Relaxed structures: C2/c SrGa4O7(100) on I4122 CdAs2(110)

2 cells of SrGa4O7(100) on 4 of CdAs2(110), with [010] along [001]; the film is strained by +2.0% and −0.9% in the plane and −0.3% along its normal. The learned potential PET-MAD placed the film on the substrate, for up to three pairs of terminations. DFT then relaxed up to 6 Å on each side of the interface, with the rest of the substrate held and the rest of the film rigid, and the same atoms of each slab alone.

The interface (64 As, 32 Cd, 48 Ga, 84 O and 12 Sr atoms), relaxed in r2SCAN+rVV10:
240
Lattice="9.4017 0 0 0 11.3092 0 0 0 53.76" pbc="T T F"
Cd 0.021 11.258 6.623
Cd 4.722 11.258 6.623
As 0.635 4.64 7.962
As 5.336 4.64 7.962
As 4.064 6.673 7.958
As 8.765 6.673 7.958
As 1.862 1.122 8.09
As 6.563 1.122 8.09
As 2.836 10.188 8.104
As 7.537 10.188 8.104
Cd 3.63 2.998 9.137
Cd 8.331 2.998 9.137
Cd 1.07 8.304 9.145
Cd 5.77 8.304 9.145
As 1.734 4.602 10.131
As 6.435 4.602 10.131
As 2.966 6.702 10.132
As 7.666 6.702 10.132
As 0.577 1.075 10.166
As 5.278 1.075 10.166
As 4.131 10.235 10.176
As 8.832 10.235 10.176
Cd 2.35 0 11.911
Cd 7.051 0 11.911
Cd 0 5.655 11.911
Cd 4.701 5.655 11.911
As 4.113 1.071 13.666
As 8.814 1.071 13.666
As 2.938 4.583 13.666
As 7.639 4.583 13.666
As 1.763 6.726 13.666
As 6.464 6.726 13.666
As 0.588 10.238 13.666
As 5.288 10.238 13.666
Cd 1.175 2.827 14.738
Cd 5.876 2.827 14.738
Cd 3.526 8.482 14.738
Cd 8.226 8.482 14.738
As 2.938 1.071 15.809
As 7.639 1.071 15.809
As 4.113 4.583 15.809
As 8.814 4.583 15.809
As 0.588 6.726 15.809
As 5.288 6.726 15.809
As 1.763 10.238 15.809
As 6.464 10.238 15.809
Cd 0 0 17.565
Cd 4.701 0 17.565
Cd 2.35 5.655 17.565
Cd 7.051 5.655 17.565
As 1.763 1.071 19.321
As 6.464 1.071 19.321
As 0.588 4.583 19.321
As 5.288 4.583 19.321
As 4.113 6.726 19.321
As 8.814 6.726 19.321
As 2.938 10.238 19.321
As 7.639 10.238 19.321
Cd 3.526 2.827 20.392
Cd 8.226 2.827 20.392
Cd 1.175 8.482 20.392
Cd 5.876 8.482 20.392
As 0.588 1.071 21.464
As 5.288 1.071 21.464
As 1.763 4.583 21.464
As 6.464 4.583 21.464
As 2.938 6.726 21.464
As 7.639 6.726 21.464
As 4.113 10.238 21.464
As 8.814 10.238 21.464
Cd 7.068 0.027 23.229
Cd 4.701 5.576 23.197
Cd 9.376 5.61 23.21
Cd 2.329 11.288 23.252
As 7.567 4.515 24.899
As 2.89 4.609 24.9
As 6.558 6.688 24.916
As 1.745 6.776 24.873
As 8.858 1.093 24.994
As 0.516 10.216 25.005
As 5.361 10.298 25.019
As 4.016 1.047 25.05
Cd 3.625 8.476 25.908
Cd 1.341 2.7 26.073
Cd 5.715 2.836 26.128
Cd 8.054 8.624 26.209
As 5.311 6.694 26.99
As 0.487 6.818 26.971
As 7.554 1.101 27.067
As 9.008 4.568 27.124
As 4.002 4.657 27.058
As 1.787 10.242 27.106
As 3.003 1.044 27.29
As 6.342 10.284 27.267
Cd 6.751 4.557 28.686
Cd 2.376 7.197 28.744
Ga 8.384 1.619 29.411
Ga 0.778 10.291 29.396
Ga 0.549 4.465 29.465
O 3.871 2.738 29.707
O 6.959 8.06 29.698
O 3.92 8.352 29.683
O 5.24 11.236 29.705
O 6.863 2.565 29.795
O 5.166 5.516 29.822
O 2.105 5.274 29.939
Ga 5.25 1.668 30.147
Ga 5.376 7.324 30.141
O 0.344 2.766 30.195
Ga 3.726 4.426 30.248
O 0.593 8.481 30.168
Ga 3.89 10.168 30.213
O 8.767 11.277 30.229
O 8.584 5.55 30.275
Ga 8.452 7.46 30.372
O 2.183 10.721 30.4
O 5.264 1.531 32.037
O 5.288 7.147 32.013
Ga 1.014 8.54 32.048
O 4.23 9.929 32.049
Ga 0.818 2.651 32.073
O 4.007 4.349 32.109
Ga 8.55 11.188 32.131
Ga 8.535 5.411 32.175
O 8.866 7.293 32.293
O 8.937 1.542 32.778
O 2.347 2.054 32.849
O 0.45 4.337 32.793
Ga 5.276 5.474 32.847
O 2.393 7.707 32.84
Ga 4.063 2.642 32.895
Ga 4.129 8.296 32.883
O 0.37 10 32.879
O 7.036 10.54 32.894
Ga 5.337 11.164 32.854
O 7 4.912 32.957
Sr 1.796 0.185 34.396
O 4.414 0.21 34.402
O 5.037 2.997 34.405
Sr 7.663 3.029 34.407
Sr 1.796 5.84 34.396
O 4.414 5.865 34.402
O 5.037 8.652 34.405
Sr 7.663 8.684 34.407
Ga 5.313 0.598 35.945
O 0.457 1.706 35.884
Ga 4.135 3.415 35.939
O 2.434 4.018 35.942
O 9.02 4.55 35.884
Ga 5.313 6.253 35.945
O 0.457 7.361 35.884
Ga 4.135 9.07 35.939
O 2.434 9.672 35.942
O 9.02 10.204 35.884
O 7.013 1.205 35.968
O 7.013 6.859 35.968
Ga 8.599 0.536 36.572
Ga 0.857 3.354 36.565
Ga 8.599 6.191 36.572
Ga 0.857 9.009 36.565
O 5.298 4.585 36.838
O 5.298 10.239 36.838
O 4.151 1.762 36.851
O 4.151 7.417 36.851
O 8.854 0.441 38.426
O 0.604 3.261 38.414
O 8.854 6.096 38.426
O 0.604 8.916 38.414
Ga 3.897 1.666 38.701
Ga 5.555 4.485 38.691
Ga 3.897 7.32 38.701
Ga 5.555 10.139 38.691
O 2.317 1.002 39.32
Ga 0.619 1.61 39.325
O 7.143 3.814 39.291
Ga 8.841 4.428 39.317
O 2.317 6.657 39.32
Ga 0.619 7.265 39.325
O 7.143 9.469 39.291
Ga 8.841 10.082 39.317
O 5.132 0.469 39.385
O 4.297 3.314 39.379
O 5.132 6.123 39.385
O 4.297 8.969 39.379
Sr 6.497 1.991 40.855
O 9.115 2.017 40.861
O 0.336 4.804 40.864
Sr 2.962 4.835 40.866
Sr 6.497 7.646 40.855
O 9.115 7.671 40.861
O 0.336 10.458 40.864
Sr 2.962 10.49 40.866
O 4.319 0.701 42.343
O 5.157 3.513 42.343
O 4.319 6.356 42.343
O 5.157 9.167 42.343
O 7.159 0.135 42.359
Ga 0.63 2.324 42.401
O 2.303 2.966 42.36
Ga 8.829 5.144 42.402
O 7.159 5.79 42.359
Ga 0.63 7.979 42.401
O 2.303 8.621 42.36
Ga 8.829 10.799 42.402
Ga 3.893 2.348 43.024
Ga 5.568 5.168 43.021
Ga 3.893 8.002 43.024
Ga 5.568 10.823 43.021
O 0.571 0.667 43.334
O 8.891 3.493 43.343
O 0.571 6.322 43.334
O 8.891 9.148 43.343
O 3.923 2.404 44.855
O 5.533 5.219 44.854
O 3.923 8.058 44.855
O 5.533 10.873 44.854
Ga 0.813 0.474 45.171
Ga 8.647 3.302 45.177
Ga 0.813 6.129 45.171
Ga 8.647 8.957 45.177
O 7.075 2.648 45.818
O 2.383 5.47 45.811
O 7.075 8.302 45.818
O 2.383 11.125 45.811
O 0.509 2.149 45.862
O 8.949 4.98 45.859
O 0.509 7.803 45.862
O 8.949 10.634 45.859
Ga 4.152 0.233 45.966
Ga 5.304 3.067 45.963
Ga 4.152 5.888 45.966
Ga 5.304 8.721 45.963
Sr 6.944 0.346 46.74
Sr 2.517 3.167 46.742
Sr 6.944 6.001 46.74
Sr 2.517 8.822 46.742
O 4.793 1.563 47.077
O 4.661 4.389 47.082
O 4.793 7.218 47.077
O 4.661 10.044 47.082

The strained slab of C2/c SrGa4O7(100) alone (48 Ga, 84 O and 12 Sr atoms), relaxed in r2SCAN+rVV10:
144
Lattice="9.4017 0 0 0 11.3092 0 0 0 30.72" pbc="T T F"
O 6.961 2.475 6.616
O 6.96 8.13 6.615
O 5.478 5.516 6.722
O 5.478 11.17 6.722
O 3.979 2.69 6.81
O 2.48 5.305 6.809
O 3.979 8.344 6.81
O 2.48 10.959 6.809
Ga 8.509 1.854 6.968
Ga 8.509 7.509 6.968
Ga 5.372 1.606 7.064
Ga 4.093 4.451 7.099
Ga 5.372 7.261 7.064
Ga 4.093 10.106 7.099
O 8.86 0.111 7.436
O 0.58 2.843 7.404
Ga 0.996 4.695 7.421
O 8.86 5.766 7.436
O 0.58 8.498 7.404
Ga 0.996 10.35 7.421
O 5.431 1.526 9.051
O 4.166 4.357 9.071
O 5.431 7.18 9.051
O 4.166 10.012 9.071
Ga 1.001 2.624 9.252
Ga 8.499 5.596 9.293
Ga 1.001 8.278 9.252
Ga 8.499 11.251 9.293
O 0.656 4.49 9.471
O 0.656 10.144 9.471
O 9.027 1.59 9.908
Ga 4.23 2.684 9.855
Ga 5.326 5.525 9.885
O 9.027 7.245 9.908
Ga 4.23 8.338 9.855
Ga 5.326 11.18 9.884
O 2.498 2.056 10.019
O 2.498 7.71 10.019
O 7.065 4.892 10.056
O 7.065 10.546 10.056
Sr 1.826 0.145 11.461
O 4.445 0.17 11.467
O 5.067 2.957 11.47
Sr 7.693 2.989 11.472
Sr 1.826 5.8 11.461
O 4.445 5.825 11.467
O 5.067 8.612 11.47
Sr 7.693 8.643 11.472
O 0.487 1.666 12.949
O 9.05 4.51 12.948
O 0.487 7.321 12.949
O 9.05 10.164 12.948
Ga 5.343 0.558 13.01
O 7.043 1.165 13.033
Ga 4.165 3.375 13.004
O 2.465 3.978 13.007
Ga 5.343 6.212 13.01
O 7.043 6.819 13.033
Ga 4.165 9.029 13.004
O 2.465 9.632 13.007
Ga 8.63 0.496 13.636
Ga 0.887 3.314 13.629
Ga 8.63 6.151 13.636
Ga 0.887 8.968 13.629
O 4.181 1.722 13.916
O 5.328 4.544 13.903
O 4.181 7.377 13.916
O 5.328 10.199 13.903
O 8.885 0.401 15.49
O 0.634 3.221 15.479
O 8.885 6.056 15.49
O 0.634 8.876 15.479
Ga 3.927 1.625 15.766
Ga 5.586 4.445 15.756
Ga 3.927 7.28 15.766
Ga 5.586 10.099 15.756
O 5.162 0.428 16.45
O 2.348 0.962 16.384
Ga 0.649 1.57 16.39
O 4.327 3.274 16.444
O 7.173 3.774 16.355
Ga 8.872 4.387 16.382
O 5.162 6.083 16.45
O 2.348 6.616 16.384
Ga 0.649 7.225 16.39
O 4.327 8.929 16.444
O 7.173 9.428 16.355
Ga 8.872 10.042 16.382
Sr 6.527 1.951 17.92
O 9.146 1.976 17.926
O 0.367 4.763 17.929
Sr 2.992 4.795 17.931
Sr 6.527 7.606 17.92
O 9.146 7.631 17.926
O 0.367 10.418 17.929
Sr 2.992 10.449 17.931
O 7.189 0.095 19.424
O 4.35 0.661 19.408
O 2.333 2.926 19.425
O 5.188 3.472 19.408
O 7.189 5.75 19.424
O 4.35 6.316 19.408
O 2.333 8.581 19.425
O 5.188 9.127 19.408
Ga 0.661 2.284 19.465
Ga 8.86 5.104 19.466
Ga 0.661 7.939 19.465
Ga 8.86 10.759 19.466
Ga 3.924 2.308 20.088
Ga 5.598 5.128 20.086
Ga 3.924 7.962 20.088
Ga 5.598 10.783 20.086
O 0.601 0.627 20.399
O 8.922 3.453 20.408
O 0.601 6.282 20.399
O 8.922 9.108 20.408
O 3.953 2.363 21.919
O 5.563 5.179 21.919
O 3.953 8.018 21.919
O 5.563 10.833 21.919
Ga 0.844 0.434 22.236
Ga 8.678 3.262 22.242
Ga 0.844 6.089 22.236
Ga 8.678 8.916 22.242
O 0.539 2.108 22.927
O 7.105 2.607 22.883
O 8.979 4.939 22.924
O 2.414 5.43 22.876
O 0.539 7.763 22.927
O 7.105 8.262 22.883
O 8.979 10.594 22.924
O 2.414 11.085 22.876
Ga 4.182 0.193 23.031
Ga 5.335 3.026 23.028
Ga 4.182 5.848 23.031
Ga 5.335 8.681 23.028
Sr 6.975 0.306 23.805
Sr 2.547 3.127 23.807
Sr 6.975 5.961 23.805
Sr 2.547 8.781 23.807
O 4.824 1.523 24.142
O 4.692 4.349 24.147
O 4.824 7.178 24.142
O 4.692 10.004 24.147

The interface (64 As, 32 Cd, 48 Ga, 84 O and 12 Sr atoms), relaxed in r2SCAN+rVV10:
240
Lattice="9.4017 0 0 0 11.3092 0 0 0 56" pbc="T T F"
Cd 0.021 11.258 7.202
Cd 4.722 11.258 7.202
As 0.635 4.64 8.54
As 5.336 4.64 8.54
As 4.064 6.673 8.537
As 8.765 6.673 8.537
As 1.862 1.122 8.669
As 6.563 1.122 8.669
As 2.836 10.188 8.683
As 7.537 10.188 8.683
Cd 3.63 2.998 9.716
Cd 8.331 2.998 9.716
Cd 1.07 8.304 9.723
Cd 5.77 8.304 9.723
As 0.577 1.075 10.745
As 5.278 1.075 10.745
As 1.734 4.602 10.71
As 6.435 4.602 10.71
As 2.966 6.702 10.71
As 7.666 6.702 10.71
As 4.131 10.235 10.755
As 8.832 10.235 10.755
Cd 2.35 0 12.489
Cd 7.051 0 12.489
Cd 0 5.655 12.489
Cd 4.701 5.655 12.489
As 4.113 1.071 14.245
As 8.814 1.071 14.245
As 2.938 4.583 14.245
As 7.639 4.583 14.245
As 1.763 6.726 14.245
As 6.464 6.726 14.245
As 0.588 10.238 14.245
As 5.288 10.238 14.245
Cd 1.175 2.827 15.316
Cd 5.876 2.827 15.316
Cd 3.526 8.482 15.316
Cd 8.226 8.482 15.316
As 2.938 1.071 16.388
As 7.639 1.071 16.388
As 4.113 4.583 16.388
As 8.814 4.583 16.388
As 0.588 6.726 16.388
As 5.288 6.726 16.388
As 1.763 10.238 16.388
As 6.464 10.238 16.388
Cd 0 0 18.144
Cd 4.701 0 18.144
Cd 2.35 5.655 18.144
Cd 7.051 5.655 18.144
As 1.763 1.071 19.9
As 6.464 1.071 19.9
As 0.588 4.583 19.9
As 5.288 4.583 19.9
As 4.113 6.726 19.9
As 8.814 6.726 19.9
As 2.938 10.238 19.9
As 7.639 10.238 19.9
Cd 3.526 2.827 20.971
Cd 8.226 2.827 20.971
Cd 1.175 8.482 20.971
Cd 5.876 8.482 20.971
As 0.588 1.071 22.043
As 5.288 1.071 22.043
As 1.763 4.583 22.043
As 6.464 4.583 22.043
As 2.938 6.726 22.043
As 7.639 6.726 22.043
As 4.113 10.238 22.043
As 8.814 10.238 22.043
Cd 7.092 0.023 23.823
Cd 9.382 5.631 23.768
Cd 4.719 5.702 23.789
Cd 2.311 11.28 23.823
As 1.751 6.774 25.448
As 4.092 1.081 25.507
As 2.9 4.61 25.484
As 7.547 4.634 25.481
As 6.505 6.848 25.492
As 5.323 10.281 25.567
As 8.761 1.077 25.698
As 0.619 10.284 25.715
Cd 5.98 2.684 26.524
Cd 3.435 8.627 26.481
Cd 1.227 2.717 26.72
Cd 8.099 8.732 26.728
As 4.272 4.677 27.51
As 0.45 6.811 27.525
As 8.778 4.62 27.584
As 5.311 6.826 27.634
As 3.035 1.062 27.703
As 6.312 10.338 27.816
As 7.624 1.08 27.889
As 1.829 10.296 27.883
Cd 2.123 5.382 28.843
Cd 7.215 5.767 29.376
O 2.126 3.502 29.921
Sr 4.473 2.741 30.003
Sr 4.189 8.824 30.085
O 2.044 7.465 30.299
O 6.603 1.691 31.171
O 5.973 4.443 31.158
O 6.958 7.132 31.179
Ga 1.072 3.409 31.342
Ga 0.977 8.602 31.316
O 8.872 9.504 31.387
O 5.863 9.888 31.446
O 3.998 0.866 31.485
O 8.816 4.009 31.592
Ga 2.465 6.325 31.766
O 4.163 6.925 31.845
Ga 5.728 0.317 31.93
Ga 7.232 3.23 31.883
Ga 7.286 8.813 31.859
Ga 5.729 6.049 32.013
Ga 2.428 0.402 32.142
O 2.327 9.826 32.094
O 1.101 1.681 32.187
O 2.286 4.57 32.376
O 1.04 7.205 32.593
O 5.955 0.201 33.807
O 6.971 3.023 33.781
O 6.023 5.815 33.831
O 7.028 8.658 33.773
Ga 0.787 1.565 34.036
Ga 2.61 9.738 33.991
O 2.265 0.3 34.143
Ga 2.573 4.314 34.188
Ga 0.845 7.125 34.38
Ga 7.01 1.409 34.736
Ga 5.871 4.187 34.74
O 4.183 9.27 34.728
Ga 5.905 9.848 34.686
O 8.742 0.825 34.8
O 4.152 3.621 34.763
Ga 7.019 7.068 34.765
O 1.371 3.061 34.858
O 1.383 8.794 34.94
O 2.108 5.9 34.966
O 8.705 6.55 35.073
Sr 3.492 1.757 36.284
O 6.111 1.783 36.29
O 6.733 4.57 36.293
Sr 9.359 4.601 36.295
Sr 3.492 7.412 36.284
O 6.111 7.437 36.29
O 6.733 10.224 36.293
Sr 9.359 10.256 36.295
O 1.315 0.467 37.772
Ga 7.009 2.17 37.833
O 2.153 3.279 37.772
Ga 5.831 4.987 37.827
O 4.13 5.59 37.831
O 1.315 6.122 37.772
Ga 7.009 7.825 37.833
O 2.153 8.933 37.772
Ga 5.831 10.642 37.827
O 4.13 11.244 37.831
O 8.709 2.777 37.856
O 8.709 8.432 37.856
Ga 0.894 2.109 38.46
Ga 2.553 4.926 38.453
Ga 0.894 7.763 38.46
Ga 2.553 10.581 38.453
O 6.994 0.502 38.727
O 5.847 3.335 38.739
O 6.994 6.157 38.727
O 5.847 8.989 38.739
O 1.149 2.014 40.314
O 2.3 4.833 40.303
O 1.149 7.668 40.314
O 2.3 10.488 40.303
Ga 7.252 0.403 40.579
Ga 5.593 3.238 40.589
Ga 7.252 6.057 40.579
Ga 5.593 8.892 40.589
Ga 1.136 0.345 41.206
O 4.013 2.574 41.208
Ga 2.315 3.182 41.214
O 8.839 5.386 41.179
Ga 1.136 6 41.206
O 4.013 8.229 41.208
Ga 2.315 8.837 41.214
O 8.839 11.041 41.179
O 6.828 2.041 41.273
O 5.993 4.886 41.267
O 6.828 7.695 41.273
O 5.993 10.541 41.267
O 1.41 3.589 42.749
Sr 8.193 3.563 42.743
O 1.41 9.243 42.749
Sr 8.193 9.218 42.743
O 2.032 0.721 42.752
Sr 4.658 0.753 42.755
O 2.032 6.376 42.752
Sr 4.658 6.407 42.755
O 8.797 1.564 43.914
O 8.797 7.218 43.914
O 6.753 5.046 44.23
O 6.753 10.7 44.23
Ga 1.073 1.037 44.262
O 5.984 2.293 44.255
Ga 2.254 3.937 44.337
Ga 1.073 6.691 44.262
O 5.984 7.948 44.255
Ga 2.254 9.592 44.337
O 3.957 4.558 44.503
O 3.957 10.212 44.503
Ga 7.274 1.058 44.724
Ga 7.274 6.713 44.724
Ga 5.569 3.892 45.038
Ga 5.569 9.546 45.038
O 2.058 2.284 45.192
O 2.058 7.939 45.192
O 1.091 5.099 45.258
O 1.091 10.753 45.258
O 7.388 1.141 46.539
O 7.388 6.795 46.539
O 4.322 1.613 46.987
Ga 2.548 2.111 46.968
O 5.986 3.905 46.992
O 4.322 7.268 46.987
Ga 2.548 7.766 46.968
O 5.986 9.559 46.992
Ga 0.987 4.927 47.171
Ga 0.987 10.582 47.171
Ga 6.021 2.037 47.45
Ga 6.021 7.691 47.45
O 2.338 3.757 47.638
O 2.338 9.412 47.638
Ga 7.298 5.268 47.661
Ga 7.298 10.922 47.661
O 8.801 4.376 47.793
O 8.801 10.031 47.793
O 1.814 0.74 47.88
O 1.814 6.395 47.88
Sr 4.004 5.285 48.318
Sr 4.004 10.939 48.318
O 6.236 0.676 48.756
O 6.236 6.331 48.756

The strained slab of C2/c SrGa4O7(100) alone (48 Ga, 84 O and 12 Sr atoms), relaxed in r2SCAN+rVV10:
144
Lattice="9.4017 0 0 0 11.3092 0 0 0 32" pbc="T T F"
O 1.916 1.848 6.771
O 1.915 7.503 6.771
Sr 4.142 2.906 7.193
Sr 4.142 8.56 7.192
O 6.328 1.783 7.638
O 6.328 7.437 7.638
O 8.746 3.797 7.729
O 8.746 9.452 7.729
Ga 0.85 2.908 7.867
O 5.808 4.424 7.877
Ga 0.85 8.562 7.867
O 5.808 10.078 7.877
Ga 2.127 0.492 8.088
Ga 2.127 6.147 8.088
Ga 7.153 3.251 8.349
Ga 7.153 8.906 8.349
O 3.826 0.918 8.532
O 2.158 4.276 8.527
O 3.826 6.573 8.532
O 2.159 9.931 8.527
Ga 5.596 0.413 8.557
Ga 5.596 6.067 8.556
O 0.749 1.381 8.986
O 0.749 7.036 8.986
O 6.087 0.234 10.331
O 7.056 3.073 10.258
O 6.087 5.888 10.331
O 7.056 8.728 10.258
Ga 2.583 4.288 10.483
Ga 2.583 9.942 10.483
Ga 0.865 1.47 10.804
Ga 0.865 7.125 10.803
O 4.193 3.619 11.01
O 4.193 9.274 11.01
Ga 5.897 4.235 11.186
Ga 5.897 9.89 11.186
O 2.164 0.236 11.255
Ga 7.067 1.483 11.262
O 1.395 3.137 11.285
O 2.164 5.891 11.254
Ga 7.067 7.138 11.262
O 1.395 8.792 11.285
O 8.745 0.958 11.607
O 8.745 6.613 11.607
Sr 3.491 1.773 12.764
O 6.11 1.799 12.77
O 6.732 4.585 12.773
Sr 9.358 4.617 12.775
Sr 3.491 7.428 12.764
O 6.11 7.453 12.77
O 6.732 10.24 12.773
Sr 9.358 10.271 12.775
O 1.314 0.483 14.252
Ga 7.008 2.186 14.313
O 8.708 2.793 14.336
O 2.152 3.295 14.252
Ga 5.83 5.003 14.307
O 4.129 5.606 14.31
O 1.314 6.138 14.252
Ga 7.008 7.841 14.313
O 8.708 8.448 14.336
O 2.152 8.949 14.252
Ga 5.83 10.658 14.307
O 4.129 11.26 14.31
Ga 0.893 2.125 14.94
Ga 2.552 4.942 14.932
Ga 0.893 7.779 14.94
Ga 2.552 10.597 14.932
O 6.993 0.518 15.206
O 5.846 3.351 15.219
O 6.993 6.173 15.206
O 5.846 9.005 15.219
O 1.148 2.03 16.794
O 2.299 4.849 16.782
O 1.148 7.684 16.794
O 2.299 10.504 16.782
Ga 7.25 0.418 17.059
Ga 5.592 3.254 17.069
Ga 7.25 6.073 17.059
Ga 5.592 8.908 17.069
Ga 1.135 0.361 17.685
O 4.013 2.59 17.688
Ga 2.314 3.198 17.693
O 5.992 4.902 17.747
O 8.838 5.402 17.659
Ga 1.135 6.016 17.685
O 4.013 8.245 17.688
Ga 2.314 8.853 17.693
O 5.992 10.557 17.747
O 8.838 11.056 17.659
O 6.827 2.056 17.753
O 6.827 7.711 17.753
O 2.031 0.737 19.232
Sr 4.657 0.768 19.234
O 1.409 3.605 19.229
Sr 8.192 3.579 19.223
O 2.031 6.392 19.232
Sr 4.657 6.423 19.234
Sr 8.192 9.234 19.223
O 1.409 9.259 19.229
O 8.796 1.579 20.393
O 8.796 7.234 20.393
Ga 1.072 1.053 20.741
O 5.983 2.309 20.735
O 6.752 5.062 20.709
Ga 1.072 6.707 20.741
O 5.983 7.964 20.735
O 6.752 10.716 20.709
Ga 2.253 3.953 20.816
Ga 2.253 9.608 20.816
O 3.956 4.574 20.983
O 3.956 10.228 20.983
Ga 7.273 1.074 21.204
Ga 7.273 6.729 21.204
Ga 5.568 3.908 21.518
Ga 5.568 9.562 21.518
O 2.057 2.3 21.671
O 1.09 5.115 21.738
O 2.057 7.954 21.671
O 1.09 10.769 21.738
O 7.387 1.156 23.019
O 7.387 6.811 23.019
Ga 2.547 2.127 23.448
Ga 2.547 7.781 23.448
O 4.321 1.629 23.467
O 5.985 3.921 23.472
O 4.321 7.284 23.467
O 5.985 9.575 23.472
Ga 0.986 4.943 23.651
Ga 0.986 10.598 23.651
Ga 6.02 2.053 23.929
Ga 6.02 7.707 23.929
O 2.337 3.773 24.117
Ga 7.296 5.284 24.14
O 2.337 9.428 24.117
Ga 7.296 10.938 24.14
O 8.8 4.392 24.273
O 8.8 10.047 24.273
O 1.813 0.756 24.36
O 1.813 6.411 24.36
Sr 4.003 5.3 24.797
Sr 4.003 10.955 24.797
O 6.235 0.692 25.235
O 6.235 6.347 25.235
